Relaxed surfaces of MgB2F8 (C2/m)

Miller indices refer to the conventional cell with roughly a = 8.9 Å, b = 5.2 Å, c = 6.1 Å, beta = 91.1°. A slab's termination, or an adsorbate's site, needn't be the most stable one. Unless it was free, the lattice is the bulk crystal's, which may come from another functional.

A (001) slab (4 B, 16 F and 2 Mg atoms), relaxed in r2SCAN+rVV10:
22
Lattice="5.0625 0 0 2.5002 4.402 0 0 0 25.6541" pbc="T T F"
F 5.291 3.08 7.219
B 4.996 2.908 8.503
F 4.896 1.528 8.857
F 3.746 3.503 8.857
F 5.984 3.483 9.364
Mg 0.015 0.009 10.107
F 1.584 0.922 10.933
F 3.841 0.917 11.343
F 2.694 2.887 11.343
B 2.611 1.52 11.718
F 5.219 3.038 12.616
F 2.385 1.388 13.039
B 4.994 2.907 13.936
F 4.91 1.539 14.311
F 3.763 3.509 14.311
F 6.02 3.504 14.721
Mg 0.027 0.016 15.547
F 1.62 0.943 16.29
F 3.858 0.923 16.797
F 2.708 2.899 16.797
B 2.609 1.518 17.151
F 2.313 1.346 18.435
